Relaxed surfaces of ZrMnZn4 (F-43m)

Miller indices refer to the conventional cell with roughly a = 7.2 Å. A slab's termination, or an adsorbate's site, needn't be the most stable one. Unless it was free, the lattice is the bulk crystal's, which may come from another functional.

A (111) slab (3 Mn, 12 Zn and 3 Zr atoms, net moment 8.5 μB), relaxed in r2SCAN with the first 6 atoms held:
18
Lattice="5.0419 0 0 -2.521 4.3664 0 0 0 25.8093" pbc="T T F"
Mn 0 0 11.617
Zn 2.521 1.455 12.123
Zr 0 2.911 12.646
Zn 1.253 0.724 14.193
Zn 3.789 0.724 14.193
Zn 2.521 2.919 14.193
Mn 2.521 1.455 7.829
Zn 0 2.911 7.79
Zr 0 0 8.39
Zn -1.247 2.191 10.076
Zn 1.247 2.191 10.076
Zn 0 4.351 10.076
Mn 0 2.911 15.584
Zn 0 0 16.283
Zr 2.521 1.455 16.941
Zn 0 1.483 18.399
Zn -1.237 3.625 18.399
Zn 1.237 3.625 18.399

A (311) slab (5 Mn, 20 Zn and 5 Zr atoms, net moment 11 μB), relaxed in r2SCAN with the first 11 atoms held:
30
Lattice="5.0419 0 0 -2.521 8.3611 0 0 0 24.9417" pbc="T T F"
Zn 2.521 5.329 10.992
Zr 2.521 0.76 11.8
Zn 1.253 3.418 12.073
Zn 3.789 3.418 12.073
Zn 2.521 7.597 12.061
Mn 0 6.081 12.337
Zn 0 1.529 13.142
Zr 2.521 5.321 13.95
Zn 0 3.796 14.211
Zn -1.253 7.979 14.223
Zn 1.253 7.979 14.223
Zr 0 0.075 7.6
Zn 1.229 2.793 7.664
Zn 3.813 2.793 7.664
Zn 0 6.675 7.679
Mn 2.521 5.438 8.274
Zn 2.521 0.789 8.723
Zr 0 4.548 9.577
Zn 2.521 3.037 9.873
Zn -1.244 7.236 9.923
Zn 1.244 7.236 9.923
Mn 0 1.426 10.199
Mn 2.521 2.23 14.333
Zn 0 6.079 15.361
Zr 0 1.53 16.146
Mn 2.521 6.862 16.333
Zn 1.277 4.207 16.465
Zn 3.765 4.207 16.465
Zn 0 8.295 16.559
Zn 2.521 2.243 17.245

A (110) slab (5 Mn, 20 Zn and 5 Zr atoms, net moment 9.9 μB), relaxed in r2SCAN:
30
Lattice="5.0419 0 0 0 7.1303 0 0 0 27.6191" pbc="T T F"
Zn 0 2.912 7.556
Zn 1.275 0.875 8.655
Zn 3.767 0.875 8.655
Zr 2.521 3.537 8.724
Mn 0 5.229 9.032
Zn 2.521 6.204 9.837
Zn 0 2.616 10.079
Zr 0 7.118 11.214
Mn 2.521 1.835 11.302
Zn 1.269 4.448 11.299
Zn 3.772 4.448 11.299
Zn 2.521 6.27 12.508
Zn 0 2.666 12.557
Zn 1.263 0.868 13.81
Zn 3.779 0.868 13.81
Zr 2.521 3.584 13.81
Mn 0 5.351 13.81
Zn 0 2.666 15.062
Zn 2.521 6.27 15.111
Mn 2.521 1.835 16.317
Zn 1.269 4.448 16.32
Zn 3.772 4.448 16.32
Zr 0 7.118 16.405
Zn 0 2.616 17.54
Zn 2.521 6.204 17.782
Mn 0 5.229 18.587
Zr 2.521 3.537 18.895
Zn 1.275 0.875 18.964
Zn 3.767 0.875 18.964
Zn 0 2.912 20.063

A (100) slab (6 Mn, 24 Zn and 6 Zr atoms, net moment 13.9 μB), relaxed in r2SCAN:
36
Lattice="7.1303 0 0 0 7.1303 0 0 0 25.6955" pbc="T T F"
Mn 5.348 1.783 7.872
Zn 2.731 1.018 8.303
Zn 0.834 2.547 8.303
Zn 6.115 4.405 8.303
Zn 4.581 6.291 8.303
Zr 3.496 3.634 9.179
Zr 0.069 7.061 9.179
Zn 0.859 4.424 10.078
Zn 2.706 6.271 10.078
Zn 4.452 0.879 10.214
Zn 6.243 2.687 10.214
Mn 1.783 1.783 11.139
Mn 5.348 5.348 11.142
Zn 2.666 4.454 11.913
Zn 0.899 6.241 11.913
Zn 6.264 0.878 11.95
Zn 4.431 2.688 11.95
Zr 3.554 0 12.848
Zr 0.011 3.565 12.848
Zn 4.431 4.443 13.745
Zn 6.264 6.253 13.745
Zn 0.899 0.889 13.783
Zn 2.666 2.676 13.783
Mn 5.348 1.783 14.553
Mn 1.783 5.348 14.557
Zn 6.243 4.444 15.482
Zn 4.452 6.252 15.482
Zn 2.706 0.859 15.618
Zn 0.859 2.706 15.618
Zr 0.069 0.069 16.517
Zr 3.496 3.496 16.517
Zn 4.581 0.84 17.392
Zn 6.115 2.725 17.392
Zn 0.834 4.583 17.392
Zn 2.731 6.112 17.392
Mn 5.348 5.348 17.823

A (211) slab (7 Mn, 28 Zn and 7 Zr atoms, net moment 17.9 μB), relaxed in r2SCAN with the first 14 atoms held:
42
Lattice="5.0419 0 0 0 12.3501 0 0 0 25.1966" pbc="T T F"
Zn 1.253 10.803 11.151
Zn 3.789 10.803 11.151
Mn 0 1.029 11.875
Zn 2.521 2.57 11.866
Zr 0 4.117 11.875
Zn 0 8.757 11.875
Zn 1.268 6.687 12.607
Zn 3.774 6.687 12.607
Zr 2.521 0 13.33
Zn 2.521 4.64 13.33
Mn 2.521 9.263 13.33
Zn 0 10.803 13.322
Zn 1.253 2.57 14.062
Zn 3.789 2.57 14.062
Zn 0 2.365 7.419
Zr 2.521 4.076 7.592
Mn 2.521 1.202 7.82
Zn 1.303 6.763 8.19
Zn 3.739 6.763 8.19
Zn 2.521 10.716 8.723
Zr 0 12.243 8.827
Zn 0 4.634 8.867
Mn 0 9.258 9.208
Zn 1.235 2.559 9.73
Zn 3.807 2.559 9.73
Zr 2.521 8.257 10.331
Zn 2.521 0.475 10.418
Mn 2.521 5.054 10.418
Zn 0 6.679 10.384
Mn 0 5.101 14.587
Zn 2.521 6.68 14.829
Zn 0 0.499 14.878
Zr 0 8.229 15.002
Zn 1.289 10.792 15.569
Zn 3.753 10.792 15.569
Mn 2.521 1.116 15.955
Zr 2.521 4.134 16.274
Zn 2.521 8.779 16.306
Zn 0 2.508 16.405
Zn 1.255 6.691 17.127
Zn 3.787 6.691 17.127
Zn 0 4.624 17.568

A (331) slab (7 Mn, 28 Zn and 7 Zr atoms, net moment 17 μB), relaxed in r2SCAN with the first 18 atoms held:
42
Lattice="5.0419 0 0 2.521 10.9886 0 0 0 27.2825" pbc="T T F"
Mn 2.521 2.892 11.393
Zn 2.521 7.525 11.603
Zr 5.042 1.157 11.802
Zn 5.042 4.052 12.407
Zn 3.774 9.538 12.417
Zn 6.31 9.538 12.417
Mn 5.042 6.94 13.029
Zn 2.521 0.585 13.239
Zr 2.521 5.205 13.438
Zn 2.521 8.1 14.043
Zn 1.268 2.598 14.053
Zn 3.774 2.598 14.053
Mn 0 0 14.665
Zn 5.042 4.633 14.875
Zr 5.042 9.254 15.074
Zn 2.521 1.16 15.679
Zn 3.789 6.646 15.688
Zn 6.295 6.646 15.688
Zn 5.042 3.11 7.544
Zr 2.521 4.072 8.532
Mn 5.042 5.637 8.469
Zn 2.521 7.045 8.928
Zn 1.275 1.404 9.064
Zn 3.767 1.404 9.064
Zr 5.042 8.109 10.014
Mn 2.521 9.808 10.017
Zn 5.042 3.419 10.055
Zn 5.042 10.923 10.638
Zn 1.274 5.519 10.802
Zn 3.768 5.519 10.802
Mn 2.521 4.133 16.224
Zn 2.521 8.694 16.621
Zr 5.042 2.234 16.918
Zn 5.042 5.126 17.288
Zn 3.773 10.662 17.414
Zn 6.311 10.662 17.414
Mn 5.042 7.956 17.688
Zn 2.521 1.749 18.25
Zr 2.521 6.402 18.364
Zn 1.292 3.798 19.036
Zn 3.75 3.798 19.036
Zn 5.042 6.05 19.652

A (210) slab (7 Mn, 28 Zn and 7 Zr atoms, net moment 15.4 μB), relaxed in r2SCAN with the first 15 atoms held:
42
Lattice="7.1303 0 0 -3.5652 7.972 0 0 0 25.7689" pbc="T T F"
Zn 0.886 3.585 11.081
Zn 2.679 7.567 11.09
Zr 0 6.378 11.486
Zn 4.451 1.198 11.891
Zn 2.679 5.189 11.882
Mn -1.783 3.986 12.283
Zn 2.679 2.783 12.684
Zn -2.679 6.774 12.675
Zr 0 1.594 13.08
Zn 2.679 0.405 13.477
Zn 0.886 4.387 13.486
Mn 1.783 7.175 13.878
Zn 4.451 1.991 14.269
Zn -0.886 5.972 14.278
Zr 3.565 4.783 14.675
Zn 2.718 1.245 7.92
Mn 5.375 2.416 7.873
Zn 4.296 5.066 7.864
Zr -3.419 7.964 8.38
Zn 0.925 2.811 8.501
Zn -0.83 6.762 8.497
Zn 4.543 0.305 9.319
Mn 1.837 5.611 9.319
Zn -0.797 4.424 9.383
Zr 3.551 3.197 9.813
Zn -0.852 2.003 10.329
Zn -2.609 5.961 10.301
Mn 1.718 0.786 10.789
Zn -0.903 3.563 15.064
Zn -2.645 7.572 15.129
Mn 1.704 2.422 15.379
Zn 0.939 5.16 15.84
Zn 6.261 1.128 15.873
Zr 3.633 0.022 16.397
Zn 4.424 2.824 16.76
Mn -1.712 5.504 16.844
Zn 2.685 6.745 16.81
Zn 1.036 0.198 17.631
Zn 2.654 4.376 17.6
Zr -0.012 3.036 17.788
Zn 2.59 2.005 18.19
Zn 0.518 5.815 18.242
